Relaxed point defects in AgHg2InS4 (I-42m)

Each is one defect in a periodic cell, named by the atoms that it adds and removes. Nearby atoms may have rearranged, and its site needn't be the most stable one. Unless it was free, the lattice is the bulk crystal's, which may come from another functional.

One Ag vacancy (Ag7Hg16In8S32), relaxed in r2SCAN+rVV10:
63
Lattice="-11.7584 0 0 0 -11.7584 0 17.6376 17.6376 11.532" pbc="T T T"
In -8.839 -8.839 0.013
Ag -5.879 -5.879 0
Ag 0 -5.879 0
In -2.92 -2.92 0.013
Ag -5.879 0 0
S -1.403 -1.403 1.234
S 1.403 1.403 1.234
S -7.382 -7.382 1.402
S -1.492 -7.376 1.406
S -4.377 -4.377 1.402
S 1.492 -4.382 1.406
S -7.376 -1.492 1.406
S -4.382 1.492 1.406
Hg -0.071 -2.851 2.793
Hg -2.851 -0.071 2.793
Hg 2.851 0.071 2.793
Hg 0.071 2.851 2.793
Hg -2.921 -5.879 2.892
Hg 2.921 -5.88 2.892
Hg -5.879 -2.921 2.892
Hg -5.88 2.921 2.892
S 1.449 -1.449 4.345
S -1.449 1.449 4.345
S -1.422 -4.406 4.357
S 4.438 -4.438 4.374
S -4.406 -1.422 4.357
S 4.406 1.422 4.357
S -4.438 4.438 4.374
S 1.422 4.406 4.357
In 0 0 5.739
Ag 2.931 -2.931 5.761
In 5.879 0 5.766
Ag -2.931 2.931 5.761
Ag 2.948 2.948 5.771
In 0 5.879 5.766
In 5.879 5.879 5.793
Ag 8.811 8.811 5.771
S 1.441 1.441 7.158
S 7.301 1.473 7.175
S 4.43 4.43 7.187
S 10.285 4.458 7.175
S 1.473 7.301 7.175
S 7.328 7.328 7.187
S 4.458 10.285 7.175
S 10.318 10.318 7.158
Hg 11.758 2.958 8.64
Hg 11.759 8.801 8.64
Hg 2.958 11.758 8.64
Hg 8.801 11.759 8.64
Hg 5.95 3.028 8.739
Hg 8.73 5.808 8.739
Hg 3.028 5.95 8.739
Hg 5.808 8.73 8.739
S 13.255 4.387 10.126
S 10.261 7.371 10.126
S 7.371 10.261 10.126
S 13.261 10.256 10.13
S 4.387 13.255 10.126
S 10.256 13.261 10.13
S 7.282 4.477 10.298
S 4.477 7.282 10.298
In 14.718 8.799 11.519
In 8.799 14.718 11.519
